Trigonal Fr3K2AgSbP from first principles

This crystal was built from Fr3K2AgSb2 (R-3m; itself a constructed crystal) by replacing 50% of the Sb by P in an ordered pattern.

Method
Structure relaxed by r2SCAN in the program VASP. Also run on that structure: the hybrid HSE06 (VASP). Relaxed separately: PBEsol (VASP).

Computing times, on virtual CPUs of a shared AMD EPYC server
Method | k-points | One run
r2SCAN (VASP) | 5×5×5 | 6 min on 2 CPUs
PBEsol (VASP) | 5×5×5 | 4 min on 1 CPU
TASK (VASP) | 5×5×5 | 13 min on 2 CPUs
CAM-B3LYP (VASP) | 3×3×3 | 4.1 min on 16 CPUs
HSE06 (VASP) | 3×3×3 | 3.4 min on 16 CPUs
One run is the wall time to compute the 8-atom cell from scratch, at fixed geometry with those k-points, plus any analysis of its bands, orbitals and charges, which differs between methods.

Spin-orbit coupling is left out of the properties listed below, though the crystal holds Sb. The formation energy's elemental references include orthorhombic P.

Structure
The crystal is trigonal (R3m). Its primitive cell in POSCAR format:
Fr3K2AgSbP
1.0
3.1119 5.3899 0
-3.1119 5.3899 0
0 -3.5933 9.5386
K Ag P Sb Fr
2 1 1 1 3
Direct
0.2909 0.2909 0.8726
0.7182 0.7182 0.1546
0.4915 0.4915 0.4745
0.4072 0.4072 0.2215
0.588 0.588 0.7641
0.0025 0.0025 0.0075
0.1381 0.1381 0.4143
0.8636 0.8636 0.5908

Properties
Property | Method and value
Band gap (eV) | r2SCAN gives 1.14, HSE06 gives 1.27, PBEsol gives 0.73
Formation energy (eV/atom) | r2SCAN gives −0.408, PBEsol gives −0.281
Volume per atom (Å³) | r2SCAN gives 40.00, PBEsol gives 38.15
Bulk modulus (GPa) | r2SCAN gives 17, PBEsol gives 17

In r2SCAN the gap is indirect; the valence edge is mainly Sb p and P p. CAM-B3LYP typically makes a semiconductor's gap 2.5 eV too wide. The hybrid CAM-B3LYP in the program VASP disagrees on the band gap, giving 3.62 eV. TASK in the program VASP disagrees on the band gap, giving 2.56 eV.

Stability
At 0 K, PBEsol finds a vibration that is very soft or unstable.